Relaxed point defects in Sc8Hf2N9 (P-1)

Each is one defect in a periodic cell, named by the atoms that it adds and removes. Nearby atoms may have rearranged, and its site needn't be the most stable one. Unless it was free, the lattice is the bulk crystal's, which may come from another functional.

O in place of one N atom (Hf10N44OSc40), relaxed in r2SCAN:
95
Lattice="-7.3824 -3.1123 7.6477 -8.269 -2.3257 -7.6062 -3.6786 -10.8896 0.0156" pbc="T T T"
Sc -11.025 -11.101 -7.201
N -10.124 -9.139 -6.857
Hf -9.288 -7.13 -6.389
N -8.277 -5.154 -6.079
Sc -11.948 -8.594 -5.594
Sc -7.36 -3.141 -5.632
N -10.094 -12.003 -5.326
N -11.016 -6.543 -5.338
Sc -9.181 -9.931 -4.916
Sc -10.105 -4.489 -4.915
N -12.876 -13.37 -4.565
N -8.282 -7.916 -4.584
Sc -11.952 -11.363 -4.183
Sc -7.368 -5.958 -4.21
N -11.037 -9.327 -3.782
O -6.435 -3.885 -3.796
Sc -14.726 -12.735 -3.364
Sc -10.125 -7.293 -3.377
Sc -5.503 -1.811 -3.382
N -13.789 -10.736 -2.975
N -8.267 -10.743 -2.992
N -9.173 -5.287 -2.999
Sc -7.369 -8.727 -2.66
Sc -12.893 -8.721 -2.648
Sc -8.325 -3.265 -2.642
N -6.455 -6.656 -2.25
N -11.056 -12.125 -2.234
N -11.982 -6.667 -2.227
Sc -10.129 -10.058 -1.963
Sc -11.054 -4.619 -1.967
Sc -5.511 -4.628 -1.959
N -13.783 -13.503 -1.478
N -9.186 -8.051 -1.487
N -14.713 -8.048 -1.473
N -4.593 -2.615 -1.513
Hf -12.792 -11.522 -1.175
Hf -7.261 -11.529 -1.187
Hf -13.716 -6.081 -1.179
Hf -8.189 -6.083 -1.194
N -16.553 -14.959 -0.691
N -11.95 -9.517 -0.708
N -6.426 -9.519 -0.719
N -7.346 -4.069 -0.736
Sc -10.126 -13 -0.362
Sc -11.049 -7.553 -0.365
Sc -5.524 -7.558 -0.375
Sc -15.648 -12.998 -0.349
Sc -13.806 -8.771 0.434
Sc -8.284 -8.773 0.42
Sc -9.204 -3.329 0.421
Sc -3.681 -3.33 0.405
N -2.777 -1.369 0.748
N -11.982 -12.254 0.779
N -12.908 -6.813 0.792
N -7.379 -6.812 0.763
Hf -11.14 -10.249 1.247
Hf -5.617 -10.246 1.236
Hf -12.064 -4.798 1.25
Hf -6.538 -4.8 1.235
N -10.149 -8.268 1.55
N -4.618 -8.279 1.529
N -5.54 -2.833 1.529
N -14.746 -13.72 1.559
Sc -13.802 -11.713 2.034
Sc -8.282 -11.71 2.024
Sc -9.2 -6.262 2.023
N -7.347 -9.661 2.285
N -12.875 -9.646 2.305
N -8.272 -4.214 2.283
Sc -11.039 -13.05 2.72
Sc -11.928 -7.616 2.698
Sc -6.438 -7.606 2.706
N -10.143 -11.036 3.047
N -5.541 -5.592 3.03
N -11.08 -5.595 3.055
Sc -13.806 -14.478 3.449
Sc -9.206 -9.036 3.436
Sc -4.607 -3.591 3.42
N -8.293 -6.999 3.838
N -3.691 -1.557 3.824
N -12.895 -12.444 3.854
Sc -7.378 -4.965 4.242
Sc -11.979 -10.408 4.255
N -11.056 -8.401 4.637
N -6.443 -2.964 4.632
Sc -9.225 -11.839 4.972
Sc -10.148 -6.393 4.972
N -8.316 -9.784 5.393
N -9.238 -4.338 5.394
Sc -11.984 -13.177 5.666
Sc -7.381 -7.735 5.654
N -11.045 -11.166 6.149
Hf -10.046 -9.2 6.442
N -9.207 -7.187 6.914
Sc -8.303 -5.226 7.257
